Relaxed structures from a DFT study of C on Hf's site in HfZrO4 (P21)

They can include metastable forms and reference structures, such as a clean host or a free molecule. Learned potentials proposed many of the starting structures, and made any amorphous part.

A periodic cell (CHf15O64Zr16, charge +4), relaxed in r2SCAN:
96
Lattice="-0.0046 0 10.5321 10.0993 0 5.2652 -0.0023 10.1551 5.266" pbc="T T T"
Zr 1.099 2.653 2.525
O 2.245 0.79 2.873
O 2.905 3.275 3.356
O 5.228 1.266 3.856
O 0.262 6.527 3.902
O 0.108 1.345 4.009
O 0.219 3.927 4.029
O 2.665 0.782 4.305
O 7.983 0.723 4.573
Hf 3.928 2.64 5.068
Hf 6.251 0.017 5.413
Hf 1.183 5.2 5.364
Hf 1.008 0.047 5.53
O 7.271 3.217 5.999
O 2.268 3.416 6.005
O 2.239 7.241 6.184
O 4.788 1.221 6.366
O 4.936 6.275 6.463
O 9.825 1.406 6.687
O 4.929 3.752 6.686
O 2.168 0.799 7.133
O 2.284 6.049 7.066
O 7.137 0.658 7.201
O 7.284 5.837 7.154
Zr 1.232 2.659 7.655
Zr 6.327 7.599 7.705
Zr 6.273 2.478 7.781
Zr 1.048 7.725 7.901
Zr 8.952 0.059 8.037
Zr 4.085 10.035 8.003
Zr 4.026 5.057 8.087
Zr 8.957 5.205 8.089
O 7.925 3.366 8.617
O 2.907 8.343 8.573
O 8.076 8.32 8.613
O 2.876 3.309 8.658
O 0.344 1.196 9.148
O 4.915 1.249 9.09
O 0.197 6.329 9.147
O 5.305 6.338 9.107
O 0.205 3.76 9.304
O 5.278 3.813 9.338
O 5.312 8.866 9.269
O 0.138 8.937 9.416
C 1.061 0.165 9.615
O 2.857 5.822 9.74
O 7.733 0.905 9.762
O 7.979 5.88 9.868
O 2.214 0.328 10.063
Hf 8.896 2.631 10.348
Hf 3.883 7.588 10.306
Hf 3.885 2.649 10.408
Hf 9.016 7.711 10.476
Hf 6.155 0.012 10.605
Hf 1.172 5.059 10.671
Hf 6.302 5.111 10.696
O 7.284 8.365 11.21
O 2.179 3.246 11.282
O 7.247 3.3 11.276
O 2.295 8.496 11.255
O 4.708 1.212 11.66
O 4.883 6.343 11.685
O 9.79 1.333 11.825
O 9.901 6.367 11.8
O 4.871 3.778 11.897
O 9.971 3.878 11.874
O 4.909 8.864 11.856
O 9.931 8.879 12.01
O 2.202 5.826 12.367
O 7.045 0.652 12.459
O 7.21 5.758 12.471
Zr 1.269 7.606 12.911
Zr 6.249 2.568 13.013
Zr 6.307 7.622 12.953
Zr 3.874 10.043 13.147
Zr 8.761 0.031 13.276
Zr 3.887 5.059 13.268
Zr 8.912 5.052 13.324
O 7.963 3.187 13.884
O 2.921 8.261 13.933
O 7.965 8.297 13.882
O 5.31 6.332 14.383
O 5.29 8.887 14.486
O 5.29 3.813 14.578
O 0.434 9.181 14.68
O 2.966 5.681 15.015
O 7.939 5.785 15.109
Hf 4.041 7.472 15.508
Hf 8.873 7.592 15.64
Hf 8.964 2.534 15.728
Hf 6.297 5.014 15.972
O 7.27 8.435 16.506
O 9.96 6.409 16.993
O 4.837 8.792 17.086
O 9.904 3.921 17.178
O 9.953 8.936 17.265

A periodic cell (CHf15O64Zr16, charge +4), relaxed in r2SCAN:
96
Lattice="-0.0046 0 10.5321 10.0993 0 5.2652 -0.0023 10.1551 5.266" pbc="T T T"
O 2.203 0.538 1.764
Zr 1.2 2.527 2.479
O 2.862 3.235 3.311
O 0.155 1.27 3.794
O 5.219 1.296 3.916
O 0.119 6.462 3.873
O 0.231 3.857 3.998
O 2.781 0.776 4.484
O 7.755 0.847 4.496
Hf 3.823 2.549 5.118
Hf 1.155 5.156 5.395
Hf 6.21 0.059 5.47
O 2.171 3.351 5.949
O 7.231 3.245 5.972
O 2.338 8.72 5.982
O 0.095 9.764 6.028
O 9.686 1.034 6.432
O 4.889 6.312 6.424
O 4.785 1.258 6.468
O 4.86 3.778 6.669
O 2.276 5.835 7.058
O 7.237 5.785 7.13
O 2.151 0.745 7.222
O 7.107 0.682 7.253
Zr 6.212 2.51 7.741
Zr 1.116 2.563 7.7
Zr 6.273 7.575 7.711
Zr 3.907 5.016 8.024
Zr 8.925 5.028 7.981
Zr 1.396 7.357 8.058
Zr 8.784 0.022 8.206
Zr 4.012 10.142 8.18
O 7.95 3.191 8.573
O 2.977 8.396 8.647
O 2.843 3.243 8.661
O 7.971 8.23 8.655
O 5.203 6.312 9.125
O 5.054 1.233 9.159
O 0.123 6.294 9.189
O 0.166 3.818 9.268
O 5.227 3.782 9.322
O 0.183 8.867 9.348
O 5.302 8.89 9.354
O 2.655 6.003 9.633
O 7.85 5.633 9.715
O 7.832 0.786 9.828
O 2.756 0.501 10.13
O 9.715 9.182 10.13
Hf 8.931 2.601 10.341
Hf 3.892 2.561 10.396
Hf 3.924 7.612 10.374
Hf 8.635 7.332 10.459
Hf 1.158 4.979 10.66
Hf 6.182 5.01 10.69
Hf 1.164 10.143 10.72
O 2.194 3.226 11.233
O 2.247 8.373 11.232
O 7.237 3.279 11.259
O 7.26 8.484 11.309
O 9.899 1.287 11.626
O 4.874 6.314 11.732
O 4.81 1.257 11.779
O 10.054 6.653 11.805
O 4.857 3.786 11.915
O 9.87 3.938 11.867
O 4.84 8.864 11.946
O 7.393 6.01 12.203
O 2.199 5.735 12.339
O 7.184 0.72 12.454
Zr 1.28 7.477 12.934
Zr 6.228 2.527 13.023
Zr 6.234 7.652 13.004
Zr 3.878 5.056 13.327
Zr 8.875 5.121 13.335
Zr 3.819 10.099 13.269
O 7.845 3.405 13.899
O 2.848 8.314 13.905
O 7.967 8.323 13.89
O 10.07 1.361 14.199
O 5.229 6.337 14.357
O 5.173 3.812 14.591
O 5.257 8.861 14.594
O 2.795 5.888 15.002
O 7.831 5.887 15.038
Hf 8.891 2.498 15.513
Hf 3.963 7.559 15.578
Hf 8.91 7.594 15.676
Hf 6.245 5.01 15.948
Hf 6.175 10.151 15.999
C 2.371 10.023 16.434
O 7.297 8.42 16.537
O 9.916 6.245 16.966
O 9.9 3.64 17.157
O 4.894 8.86 17.205
O 9.996 8.845 17.353
Zr 8.841 10.139 18.625

A periodic cell (CHf15O64Zr16, charge +2), relaxed in r2SCAN:
96
Lattice="-0.0046 0 10.5321 10.0993 0 5.2652 -0.0023 10.1551 5.266" pbc="T T T"
O 2.036 0.537 1.798
Zr 1.091 2.559 2.426
O 2.877 3.235 3.293
O 5.24 1.285 3.82
O 0.205 6.409 3.849
O 0.199 1.29 3.899
O 0.2 3.856 4.033
O 2.817 0.741 4.44
O 7.885 0.764 4.545
O 2.859 5.837 4.537
Hf 3.844 2.561 5.048
Hf 6.25 0.028 5.396
Hf 1.18 5.11 5.435
Hf 1.176 0.033 5.454
C 1.09 9.134 5.591
O 2.198 3.308 5.941
O 2.049 8.166 5.894
O 7.253 3.264 5.981
O 4.832 1.259 6.377
O 4.897 6.345 6.442
O 0.09 8.96 6.599
O 9.63 1.43 6.688
O 4.881 3.79 6.675
O 7.084 0.644 7.236
O 2.186 0.751 7.245
O 2.168 5.763 7.202
O 7.252 5.847 7.157
Zr 6.26 2.524 7.717
Zr 1.159 2.591 7.738
Zr 6.287 7.636 7.697
Zr 1.222 7.55 7.862
Zr 3.898 5.072 8.035
Zr 8.951 5.129 8.033
Zr 8.925 0.083 8.069
Zr 3.933 10.15 8.059
O 7.929 3.317 8.592
O 2.945 8.302 8.563
O 8.057 8.343 8.601
O 2.883 3.24 8.658
O 0.015 1.406 8.956
O 4.909 1.254 9.144
O 5.27 6.361 9.092
O 0.19 6.351 9.168
O 5.282 3.833 9.321
O 0.198 3.857 9.322
O 5.288 8.909 9.259
O 0.207 8.912 9.379
O 7.803 0.844 9.746
O 2.87 5.83 9.812
O 7.93 5.847 9.82
Hf 8.929 2.596 10.341
Hf 3.921 7.594 10.328
Hf 3.937 2.709 10.401
Hf 8.904 7.582 10.355
Hf 6.179 0.043 10.664
Hf 1.18 5.092 10.693
Hf 6.258 5.108 10.684
O 1.721 0.269 10.917
O 2.196 3.262 11.235
O 7.24 3.297 11.228
O 7.313 8.394 11.223
O 2.301 8.425 11.251
O 4.745 1.276 11.7
O 9.885 1.289 11.666
O 4.888 6.358 11.707
O 9.91 6.394 11.766
O 4.878 3.841 11.912
O 9.897 3.846 11.91
O 4.93 8.858 11.858
O 7.169 0.759 12.416
O 2.192 5.84 12.425
O 7.226 5.801 12.432
Zr 6.248 2.594 13.009
Zr 1.262 7.632 13.005
Zr 6.309 7.624 12.988
Zr 3.924 10.087 13.124
Zr 8.882 0.097 13.282
Zr 3.857 5.082 13.323
Zr 8.917 5.099 13.34
O 8.049 8.305 13.806
O 7.883 3.335 13.906
O 2.94 8.401 13.914
O 5.229 6.367 14.373
O 5.326 8.895 14.527
O 5.213 3.831 14.591
O 0.454 8.944 14.92
O 7.883 5.885 15.09
Hf 8.975 2.499 15.618
Hf 3.964 7.587 15.562
Hf 8.927 7.637 15.642
Hf 6.257 5.04 15.962
O 7.286 8.462 16.494
O 9.944 6.409 16.988
O 4.834 8.879 17.118
O 9.951 3.895 17.177
O 10.019 8.935 17.318

A periodic cell (CHf31O128Zr32), relaxed in r2SCAN:
192
Lattice="10.1016 -10.1551 -0.0009 -10.1016 -10.1551 0.0009 -10.097 0 -10.5312" pbc="T T T"
Hf -13.923 -15.285 -10.369
Hf -8.933 -15.2 -10.357
Hf -3.868 -10.167 -10.352
Hf -8.924 -10.14 -10.364
Hf -8.921 -5.064 -10.37
Hf -13.945 -5.04 -10.365
Hf -13.976 -10.147 -10.343
O -17.877 -11.569 -9.909
C -17.818 -10.27 -9.938
O -7.898 -17.034 -9.804
O -2.854 -11.963 -9.83
O -12.935 -11.925 -9.832
O -7.902 -11.944 -9.834
O -12.948 -6.869 -9.822
O -2.827 -6.895 -9.822
O -7.873 -6.833 -9.814
O -5.183 -3.826 -9.365
O -5.24 -13.961 -9.337
O -10.29 -13.916 -9.322
O -15.377 -8.881 -9.286
O -10.3 -8.867 -9.342
O -5.255 -8.881 -9.334
O -10.265 -3.813 -9.335
O -5.227 -16.491 -9.134
O -10.258 -16.415 -9.126
O -0.232 -11.506 -9.064
O -15.316 -11.44 -9.126
O -10.277 -11.395 -9.132
O -5.247 -11.425 -9.121
O -0.333 -8.749 -9.143
O -10.265 -6.333 -9.126
O -5.211 -6.349 -9.115
O -18.013 -9.648 -8.8
O -7.869 -4.21 -8.683
O -12.969 -14.525 -8.611
O -7.939 -14.506 -8.602
O -2.891 -14.533 -8.6
O -2.938 -9.492 -8.573
O -13.007 -9.439 -8.601
O -7.939 -9.436 -8.611
Zr -9.008 -17.722 -8.091
Zr -13.928 -12.711 -8.073
Zr -8.917 -12.663 -8.064
Zr -3.854 -12.671 -8.066
Zr -13.948 -7.586 -8.053
Zr -8.911 -7.601 -8.062
Zr -3.842 -7.622 -8.065
Zr -8.981 -2.496 -8.025
Zr -1.136 -10.135 -7.788
Zr -6.23 -5.058 -7.754
Zr -11.274 -15.196 -7.711
Zr -6.247 -15.224 -7.73
Zr -11.276 -10.13 -7.733
Zr -6.224 -10.138 -7.734
Zr -11.281 -5.061 -7.739
Zr -16.194 -10.183 -7.607
O -7.204 -17.107 -7.205
O -12.241 -11.984 -7.192
O -7.209 -11.976 -7.181
O -2.177 -11.999 -7.159
O -12.246 -6.907 -7.191
O -7.214 -6.873 -7.188
O -2.153 -6.881 -7.173
O -7.202 -1.806 -7.199
O -4.871 -13.961 -6.674
O -9.915 -8.868 -6.691
O -4.87 -8.873 -6.667
O -9.916 -3.785 -6.681
O -4.877 -3.8 -6.691
O -9.911 -13.941 -6.647
O -14.902 -8.873 -6.613
O 0.259 -8.888 -6.635
O -9.896 -16.489 -6.478
O -4.859 -16.494 -6.47
O -14.93 -11.419 -6.455
O -9.889 -11.399 -6.481
O -4.86 -11.412 -6.456
O -9.9 -6.326 -6.461
O -4.855 -6.333 -6.454
O 0.194 -11.41 -6.449
O -7.253 -14.496 -5.964
O -2.189 -14.499 -5.963
O -12.276 -9.42 -5.96
O -7.252 -9.386 -5.96
O -2.178 -9.392 -5.967
O 2.864 -9.423 -6.024
O -7.266 -4.325 -5.985
O -2.206 -4.32 -5.955
Hf -6.225 -17.758 -5.436
Hf -11.262 -12.668 -5.425
Hf -6.227 -12.694 -5.442
Hf -1.181 -12.683 -5.439
Hf -11.26 -7.609 -5.427
Hf -6.22 -7.599 -5.432
Hf -1.173 -7.611 -5.436
Hf -6.231 -2.555 -5.431
Hf -8.932 -15.215 -5.073
Hf -3.871 -15.231 -5.1
Hf -8.922 -10.145 -5.102
Hf -3.857 -10.134 -5.123
Hf 1.17 -10.138 -5.09
Hf -8.923 -5.077 -5.083
Hf -3.869 -5.083 -5.085
Hf -13.934 -10.139 -5.037
O -2.848 -17.032 -4.573
O 2.207 -11.951 -4.573
O -2.84 -11.935 -4.56
O -7.884 -6.853 -4.552
O 2.202 -6.872 -4.569
O -2.85 -1.8 -4.562
O -7.875 -11.919 -4.544
O -2.853 -6.89 -4.55
O -5.239 -13.953 -4.074
O -0.184 -13.947 -4.069
O -10.249 -8.868 -4.112
O -5.243 -8.889 -4.079
O -0.205 -8.872 -4.053
O 4.844 -8.883 -4.059
O -5.258 -3.823 -4.078
O -0.201 -3.781 -4.041
O -5.227 -16.495 -3.865
O -0.191 -16.487 -3.858
O -10.294 -11.4 -3.918
O -5.21 -11.419 -3.87
O -0.175 -11.403 -3.863
O 4.871 -11.425 -3.859
O -0.182 -6.332 -3.866
O -5.225 -6.359 -3.837
O -2.881 -14.511 -3.354
O 2.164 -9.434 -3.364
O -2.873 -19.582 -3.335
O -7.948 -14.534 -3.342
O 2.161 -14.527 -3.333
O -7.938 -9.46 -3.265
O -2.916 -9.455 -3.328
O -2.899 -4.376 -3.334
Zr -3.851 -17.758 -2.785
Zr -3.826 -12.688 -2.818
Zr 1.183 -12.673 -2.802
Zr -8.95 -12.638 -2.765
Zr -8.946 -7.597 -2.774
Zr -3.878 -7.63 -2.781
Zr 1.179 -7.597 -2.797
Zr -3.865 -2.531 -2.785
Zr -6.247 -15.226 -2.49
Zr -6.234 -10.226 -2.533
Zr -1.183 -10.135 -2.472
Zr 3.873 -10.142 -2.466
Zr -6.239 -5.083 -2.462
Zr -1.178 -15.218 -2.448
Zr -11.225 -10.158 -2.428
Zr -1.185 -5.052 -2.449
O -2.195 -16.995 -1.895
O -7.147 -12.044 -1.941
O -2.139 -11.978 -1.929
O 2.884 -11.984 -1.921
O -7.2 -6.964 -1.869
O -2.167 -6.904 -1.922
O 2.882 -6.892 -1.919
O -2.216 -1.816 -1.892
O -10.058 -8.758 -1.523
O -4.852 -13.962 -1.421
O 0.191 -13.932 -1.394
O -5.018 -8.897 -1.376
O 0.166 -8.874 -1.405
O 5.228 -8.878 -1.404
O -4.876 -3.81 -1.409
O 0.208 -3.824 -1.38
O -9.943 -11.472 -1.325
O -4.872 -16.492 -1.194
O 0.207 -16.456 -1.188
O -4.815 -11.429 -1.207
O 0.196 -11.397 -1.203
O 5.22 -11.418 -1.191
O -4.837 -6.339 -1.18
O 0.194 -6.345 -1.197
O -2.197 -14.453 -0.697
O 2.86 -14.508 -0.695
O -2.245 -9.383 -0.714
O 2.834 -9.391 -0.713
O 7.887 -9.417 -0.678
O -2.183 -4.326 -0.694
O 2.856 -4.298 -0.709
O -7.329 -9.616 -0.426
Hf -1.121 -17.836 -0.163
Hf -6.115 -12.756 -0.232
Hf -1.159 -12.667 -0.169
Hf 3.875 -12.693 -0.163
Hf -1.176 -7.6 -0.175
Hf 3.884 -7.61 -0.167
Hf -1.107 -2.46 -0.169
Hf -6.188 -7.53 -0.108

A periodic cell (CHf31O128Zr32, charge +2), relaxed in r2SCAN:
192
Lattice="10.1016 -10.1551 -0.0009 -10.1016 -10.1551 0.0009 -10.097 0 -10.5312" pbc="T T T"
Hf -13.907 -15.27 -10.36
Hf -8.932 -15.196 -10.365
Hf -8.906 -5.042 -10.367
Hf -13.961 -10.139 -10.335
Hf -8.931 -10.127 -10.35
Hf -3.935 -10.114 -10.343
Hf -14.003 -5.064 -10.347
C -17.808 -10.252 -9.91
O -7.898 -17.033 -9.8
O -12.916 -11.915 -9.825
O -7.912 -11.941 -9.836
O -2.958 -11.922 -9.822
O -17.822 -11.553 -9.846
O -12.952 -6.858 -9.81
O -2.827 -6.876 -9.807
O -7.878 -6.789 -9.809
O -5.181 -3.816 -9.365
O -10.289 -13.914 -9.333
O -5.243 -13.949 -9.314
O -15.379 -8.88 -9.278
O -10.31 -8.85 -9.335
O -5.288 -8.849 -9.317
O -10.225 -3.801 -9.301
O -0.235 -11.443 -9.172
O -5.225 -16.487 -9.133
O -10.254 -16.417 -9.132
O -15.291 -11.433 -9.11
O -10.266 -11.386 -9.091
O -5.293 -11.4 -9.112
O -0.367 -8.752 -9.123
O -10.268 -6.313 -9.13
O -5.211 -6.332 -9.11
O -7.928 -19.78 -8.784
O -2.808 -14.42 -8.688
O -7.835 -4.186 -8.684
O -12.967 -14.511 -8.61
O -7.943 -14.501 -8.608
O -2.974 -9.471 -8.566
O -13 -9.434 -8.59
O -7.949 -9.413 -8.604
Zr -9.004 -17.725 -8.102
Zr -13.916 -12.702 -8.066
Zr -8.909 -12.664 -8.056
Zr -8.926 -7.59 -8.051
Zr -3.887 -12.637 -8.047
Zr -13.94 -7.592 -8.048
Zr -3.859 -7.596 -8.047
Zr -8.897 -2.523 -7.999
Zr -11.272 -15.195 -7.733
Zr -6.255 -15.225 -7.732
Zr -11.276 -10.125 -7.704
Zr -6.251 -10.114 -7.716
Zr -1.197 -10.04 -7.72
Zr -11.271 -5.051 -7.726
Zr -6.207 -5.058 -7.734
Zr -16.183 -10.176 -7.61
O -7.216 -17.094 -7.204
O -12.246 -11.978 -7.163
O -7.214 -11.963 -7.172
O -2.136 -11.964 -7.217
O -12.256 -6.868 -7.183
O -7.22 -6.864 -7.175
O -2.158 -6.872 -7.162
O -7.175 -1.819 -7.193
O -4.857 -13.962 -6.684
O -9.911 -13.946 -6.675
O -9.916 -8.862 -6.675
O -9.886 -3.774 -6.679
O -4.864 -3.792 -6.675
O -14.908 -8.871 -6.615
O -4.886 -8.861 -6.649
O 0.244 -8.861 -6.611
O -9.904 -16.489 -6.497
O -4.86 -16.492 -6.471
O -4.849 -11.402 -6.458
O 0.207 -11.388 -6.52
O -9.902 -6.314 -6.456
O -14.923 -11.411 -6.434
O -9.924 -11.402 -6.365
O -4.859 -6.324 -6.445
O -7.241 -14.487 -5.98
O -2.191 -14.463 -5.986
O -12.298 -9.384 -5.957
O -2.196 -9.361 -5.96
O 2.864 -9.423 -6.037
O -7.256 -4.315 -5.973
O -2.205 -4.302 -5.962
O -7.27 -9.385 -5.928
Hf -6.195 -12.695 -5.457
Hf -1.168 -12.664 -5.456
Hf -6.226 -17.759 -5.446
Hf -11.276 -12.699 -5.406
Hf -11.259 -7.598 -5.42
Hf -6.233 -7.592 -5.414
Hf -1.171 -7.582 -5.417
Hf -6.218 -2.552 -5.408
Hf -8.919 -15.247 -5.145
Hf -3.859 -15.227 -5.107
Hf -13.952 -10.118 -5.053
Hf -3.875 -10.119 -5.104
Hf 1.169 -10.124 -5.094
Hf -8.913 -5.077 -5.068
Hf -3.869 -5.075 -5.083
Hf -8.914 -10.154 -5.033
O -2.848 -17.015 -4.564
O -2.835 -11.926 -4.586
O 2.215 -11.93 -4.578
O 2.197 -6.888 -4.586
O -7.837 -11.945 -4.549
O -2.848 -6.859 -4.537
O -7.893 -6.85 -4.531
O -2.771 -1.716 -4.488
O -5.229 -13.951 -4.076
O -0.18 -13.936 -4.079
O -10.286 -8.887 -4.102
O -5.244 -8.874 -4.062
O 4.845 -8.874 -4.061
O -5.224 -3.797 -4.053
O -0.151 -3.805 -4.096
O -0.212 -8.862 -4.046
O -5.229 -16.487 -3.867
O -5.21 -11.41 -3.859
O -0.174 -11.389 -3.888
O -0.172 -6.325 -3.882
O -0.19 -16.49 -3.85
O 4.902 -11.419 -3.848
O -5.22 -6.34 -3.832
O -10.153 -11.414 -3.616
O -7.914 -14.573 -3.39
O -2.875 -14.501 -3.362
O 2.159 -9.421 -3.369
O -2.859 -4.318 -3.359
O -2.887 -19.537 -3.331
O 2.176 -14.502 -3.334
O -2.916 -9.448 -3.329
O -7.917 -9.432 -3.249
Zr -3.868 -17.723 -2.772
Zr -8.79 -12.802 -2.835
Zr -3.807 -12.677 -2.823
Zr 1.183 -12.659 -2.807
Zr -8.955 -7.61 -2.754
Zr -3.867 -7.619 -2.773
Zr 1.186 -7.587 -2.801
Zr -3.843 -2.513 -2.768
Zr -6.193 -15.23 -2.477
Zr -1.174 -15.209 -2.451
Zr -6.214 -10.198 -2.517
Zr -1.176 -10.11 -2.467
Zr 3.862 -10.135 -2.47
Zr -6.24 -5.077 -2.453
Zr -1.165 -5.036 -2.493
Zr -11.362 -10.111 -2.428
O -2.204 -16.975 -1.891
O -7.203 -11.976 -1.886
O -2.132 -11.959 -1.934
O 2.89 -11.977 -1.92
O -7.208 -6.958 -1.858
O -2.143 -6.902 -1.942
O 2.881 -6.867 -1.919
O -2.092 -1.834 -1.843
O -10.084 -8.824 -1.522
O -4.85 -13.943 -1.42
O 0.204 -13.931 -1.4
O -5.007 -8.889 -1.364
O 5.192 -8.853 -1.407
O 0.17 -8.835 -1.396
O -4.858 -3.8 -1.396
O 0.149 -3.661 -1.4
O -4.878 -16.472 -1.19
O 0.205 -16.477 -1.186
O -4.818 -11.42 -1.2
O 0.195 -11.377 -1.202
O 5.238 -11.403 -1.198
O -4.842 -6.341 -1.181
O 0.204 -6.266 -1.212
O 2.827 -4.245 -0.75
O 2.875 -14.506 -0.686
O -2.192 -14.434 -0.703
O -2.242 -9.358 -0.712
O 2.822 -9.378 -0.709
O 7.8 -9.352 -0.694
O -2.225 -4.427 -0.742
O -7.33 -9.606 -0.407
Hf -1.139 -17.835 -0.161
Hf -6.093 -12.737 -0.213
Hf -1.151 -12.659 -0.169
Hf 3.868 -12.679 -0.16
Hf -1.172 -7.569 -0.177
Hf 3.861 -7.593 -0.162
Hf -6.194 -7.535 -0.108
O -0.051 -1.098 -0.094
Hf -1.365 -2.678 -0.037

A periodic cell (CHf31O128Zr32, charge +4), relaxed in r2SCAN:
192
Lattice="10.1016 -10.1551 -0.0009 -10.1016 -10.1551 0.0009 -10.097 0 -10.5312" pbc="T T T"
Hf -8.911 -15.259 -10.367
Hf -13.948 -15.248 -10.369
Hf -3.938 -10.098 -10.371
Hf -8.92 -5.019 -10.36
Hf -13.987 -10.156 -10.349
Hf -8.941 -10.139 -10.345
Hf -14.01 -5.059 -10.341
C -0.114 -10.477 -9.962
O -18.056 -10.394 -9.928
O -7.9 -17.155 -9.817
O -7.91 -11.954 -9.818
O -12.934 -11.913 -9.823
O -2.847 -11.84 -9.781
O -2.848 -6.85 -9.815
O -12.962 -6.84 -9.812
O -7.901 -6.779 -9.822
O -7.852 -1.666 -9.715
O -0.286 -9.246 -9.597
O -10.333 -8.866 -9.356
O -5.21 -3.809 -9.355
O -10.297 -14.031 -9.341
O -5.243 -13.935 -9.303
O -15.426 -8.878 -9.318
O -5.276 -8.851 -9.33
O -10.246 -3.73 -9.296
O -10.277 -16.68 -9.124
O -5.226 -16.462 -9.133
O -15.325 -11.438 -9.133
O -10.274 -11.442 -9.083
O -5.266 -11.398 -9.122
O -10.291 -6.293 -9.142
O -5.239 -6.325 -9.123
O -0.147 -11.326 -8.958
O -2.795 -14.371 -8.725
O -7.869 -4.221 -8.658
O -7.958 -19.894 -8.611
O -7.949 -14.562 -8.609
O -12.973 -14.523 -8.614
O -13.035 -9.445 -8.6
O -7.953 -9.406 -8.615
O -2.906 -9.403 -8.602
Zr -13.927 -12.715 -8.066
Zr -8.914 -12.709 -8.05
Zr -3.91 -12.642 -8.064
Zr -8.942 -7.588 -8.065
Zr -3.894 -7.574 -8.062
Zr -8.864 -17.779 -8.029
Zr -13.941 -7.605 -8.047
Zr -8.865 -2.557 -7.894
Zr -11.279 -15.271 -7.758
Zr -6.231 -15.187 -7.718
Zr -16.186 -10.189 -7.657
Zr -11.294 -10.146 -7.721
Zr -6.27 -10.121 -7.726
Zr -6.217 -5.058 -7.731
Zr -11.284 -5.05 -7.725
Zr -1.364 -10.135 -7.544
O -7.22 -17.035 -7.205
O -12.254 -11.996 -7.17
O -7.227 -11.979 -7.169
O -12.276 -6.86 -7.193
O -7.229 -6.871 -7.186
O -2.174 -6.907 -7.157
O -2.189 -11.965 -7.131
O -7.17 -1.816 -7.128
O 0.122 -8.887 -6.754
O -9.926 -13.989 -6.691
O -4.842 -13.954 -6.678
O -9.932 -8.881 -6.709
O -4.888 -8.875 -6.676
O -4.865 -3.802 -6.663
O -14.947 -8.87 -6.632
O -9.921 -3.813 -6.643
O -9.872 -16.523 -6.5
O -4.879 -16.49 -6.474
O -4.866 -11.41 -6.467
O -9.909 -6.333 -6.472
O -4.867 -6.331 -6.458
O -14.922 -11.42 -6.446
O -9.923 -11.433 -6.368
O 0.167 -11.437 -6.392
O 2.778 -9.347 -6.109
O -7.248 -14.467 -5.986
O -2.205 -14.485 -5.985
O -12.319 -9.384 -5.992
O -2.194 -4.354 -5.983
O -7.282 -4.296 -5.983
O -7.275 -9.391 -5.937
O -2.242 -9.369 -5.883
Hf -6.198 -12.706 -5.454
Hf -6.22 -17.762 -5.43
Hf -11.29 -12.73 -5.425
Hf -1.184 -12.709 -5.375
Hf -11.271 -7.608 -5.438
Hf -6.24 -7.598 -5.439
Hf -1.17 -7.572 -5.422
Hf -6.205 -2.549 -5.391
Hf -8.919 -15.245 -5.147
Hf -3.863 -15.244 -5.099
Hf -8.929 -10.16 -5.06
Hf 1.179 -10.153 -5.088
Hf -13.956 -10.131 -5.076
Hf -3.922 -10.147 -5.086
Hf -8.922 -5.086 -5.077
Hf -3.874 -5.088 -5.088
O -2.863 -17.035 -4.568
O 2.203 -6.872 -4.585
O -7.788 -11.891 -4.495
O -2.837 -11.923 -4.545
O 2.229 -11.909 -4.541
O -2.855 -6.876 -4.529
O -7.892 -6.841 -4.55
O -2.778 -1.728 -4.512
O -5.235 -13.971 -4.072
O -10.292 -8.901 -4.147
O -5.26 -8.891 -4.088
O -0.204 -8.877 -4.101
O 4.825 -8.89 -4.079
O -5.23 -3.818 -4.051
O -0.144 -3.809 -4.099
O -0.175 -13.947 -4.045
O -5.235 -16.506 -3.863
O -0.207 -16.49 -3.865
O -5.2 -11.451 -3.878
O 4.894 -11.426 -3.853
O -0.18 -6.333 -3.897
O -0.175 -11.405 -3.825
O -5.228 -6.361 -3.838
O -10.154 -11.426 -3.645
O -2.901 -19.547 -3.362
O -7.909 -14.535 -3.398
O -2.866 -14.497 -3.373
O 2.159 -9.417 -3.375
O -2.858 -4.324 -3.376
O 2.172 -14.504 -3.336
O -2.96 -9.467 -3.301
O -7.935 -9.399 -3.232
Zr -3.887 -17.752 -2.787
Zr -8.789 -12.783 -2.824
Zr -3.802 -12.702 -2.798
Zr 1.183 -12.66 -2.776
Zr -8.941 -7.578 -2.792
Zr -3.864 -7.632 -2.787
Zr 1.182 -7.596 -2.806
Zr -3.859 -2.521 -2.785
Zr -6.226 -10.238 -2.618
Zr -6.203 -15.239 -2.474
Zr -1.16 -15.178 -2.458
Zr -11.347 -10.117 -2.487
Zr -1.197 -10.126 -2.465
Zr 3.849 -10.146 -2.472
Zr -6.245 -5.075 -2.472
Zr -1.163 -5.048 -2.529
O -2.15 -6.887 -1.958
O -2.228 -16.939 -1.903
O -2.137 -11.963 -1.902
O 2.89 -11.982 -1.901
O 2.862 -6.862 -1.921
O -2.143 -1.854 -1.869
O -7.302 -11.829 -1.776
O -7.227 -6.916 -1.839
O -10.151 -8.72 -1.622
O -4.88 -13.949 -1.41
O 0.21 -13.926 -1.379
O -5.214 -8.912 -1.36
O 5.158 -8.86 -1.423
O 0.133 -8.835 -1.417
O -4.869 -3.803 -1.388
O 0.123 -3.625 -1.397
O -4.892 -16.482 -1.192
O 0.177 -16.443 -1.202
O -4.836 -11.425 -1.231
O 0.177 -11.379 -1.176
O 5.241 -11.407 -1.186
O -4.805 -6.338 -1.202
O 0.193 -6.245 -1.222
O 7.747 -9.3 -0.769
O -2.239 -4.416 -0.757
O 2.788 -4.205 -0.77
O 2.874 -14.532 -0.667
O -2.214 -14.432 -0.717
O 2.796 -9.38 -0.717
O -2.316 -9.314 -0.734
O -0.197 -0.858 -0.579
Hf -1.227 -17.754 -0.289
Hf -6.126 -12.703 -0.199
Hf 3.859 -12.677 -0.162
Hf -1.185 -7.56 -0.191
Hf 3.834 -7.595 -0.168
Hf -1.155 -12.686 -0.148
Hf -6.137 -7.465 -0.117
Hf -1.395 -2.738 -0.106
